Relaxed structures from a DFT study of SiH3(NMe2) adsorbed on bare Cu2O(111)

They can include metastable forms and reference structures, such as a clean host or a free molecule. Learned potentials proposed many of the starting structures, and made any amorphous part.

A slab (C2Cu64H9NO32Si), relaxed in r2SCAN+rVV10 with the first 48 atoms held:
109
Lattice="11.9648 0 0 -5.9824 10.3618 0 0 0 30" pbc="T T F"
O 3.5 1.739 5
O 9.482 1.739 5
O 0.509 6.92 5
O 6.491 6.92 5
Cu -1.04 2.603 5.627
Cu 4.942 2.603 5.627
Cu -4.031 7.784 5.627
Cu 1.951 7.784 5.627
Cu 3.378 0.077 5.687
Cu 9.361 0.077 5.687
Cu 2.124 2.662 5.716
Cu 8.107 2.662 5.716
Cu 0.387 5.258 5.687
Cu 6.369 5.258 5.687
Cu -0.867 7.843 5.716
Cu 5.116 7.843 5.716
O 0.505 3.472 6.111
O 6.487 3.472 6.111
O -2.486 8.653 6.111
O 3.496 8.653 6.111
Cu -2.011 4.684 6.224
Cu 3.971 4.684 6.224
Cu -5.002 9.865 6.224
Cu 0.98 9.865 6.224
O -0.15 0.395 7.472
O 5.833 0.395 7.472
O -3.141 5.576 7.472
O 2.841 5.576 7.472
Cu 0.05 3.676 7.914
Cu 6.032 3.676 7.914
Cu -2.941 8.857 7.914
Cu 3.041 8.857 7.914
Cu 1.334 1.229 8.211
Cu 4.325 1.218 8.158
Cu 7.316 1.229 8.211
Cu 10.307 1.218 8.158
Cu -1.658 6.41 8.211
Cu 1.334 6.399 8.158
Cu 4.325 6.41 8.211
Cu 7.316 6.399 8.158
Cu 2.772 3.872 8.253
Cu 8.754 3.872 8.253
Cu -0.219 9.053 8.253
Cu 5.763 9.053 8.253
O 2.842 2.11 8.836
O 8.824 2.11 8.836
O -0.149 7.291 8.836
O 5.833 7.291 8.836
O 5.746 3.914 9.73
O 2.669 8.805 9.739
O -3.219 9.091 9.743
O -0.175 3.742 9.761
Cu -1.675 4.713 10.261
Cu 7.256 4.8 10.343
Cu -4.802 9.861 10.329
Cu 1.271 9.869 10.32
Cu -1.711 9.986 10.345
Cu -0.284 2 10.396
Cu 5.802 2.199 10.428
Cu -3.176 7.365 10.424
Cu 1.301 4.561 10.54
Cu 4.256 4.694 10.513
Cu 2.735 7.12 10.516
Cu 4.152 9.639 10.474
Cu 8.774 1.826 10.658
Cu 2.933 2.121 10.669
Cu -0.306 7.02 10.653
Cu 5.909 7.312 10.663
O 11.585 0.262 11.04
O 5.801 0.454 11.01
O -3.163 5.606 10.969
O 2.748 5.44 11.305
Cu 9.029 4.343 12.367
O -0.608 6.574 12.433
Cu -0.13 9.535 12.386
O 8.703 1.429 12.478
O 3.054 2.129 12.514
O 6.009 7.367 12.495
Cu 0.641 0.315 12.635
Cu 6.071 5.528 12.733
Cu 4.261 7.992 12.698
Cu 7.387 2.664 12.831
Cu 4.614 3.072 12.788
Cu 1.334 2.658 12.914
Cu -0.501 4.792 12.887
Cu -1.795 7.884 12.925
Cu -4.457 8.339 12.917
Cu 2.491 10.013 12.862
Cu 3.038 0.346 12.98
Cu 10.243 2.329 12.969
Cu 0.892 7.472 13.034
Cu 3.207 5.36 13.112
O 6.147 3.833 13.369
O 2.535 8.298 13.516
O -0.253 3.154 13.607
O -2.96 9.042 13.649
H 1.291 6.931 14.819
H 4.267 7.784 14.887
N 3.261 5.58 15.041
Si 2.791 7.376 15.028
H 1.28 4.831 15.217
H 5.331 5.976 15.254
H 2.559 3.632 15.487
H 4.874 4.289 15.518
C 2.265 4.672 15.653
C 4.571 5.323 15.68
H 2.544 7.961 16.385
H 2.206 4.847 16.733
H 4.501 5.519 16.756
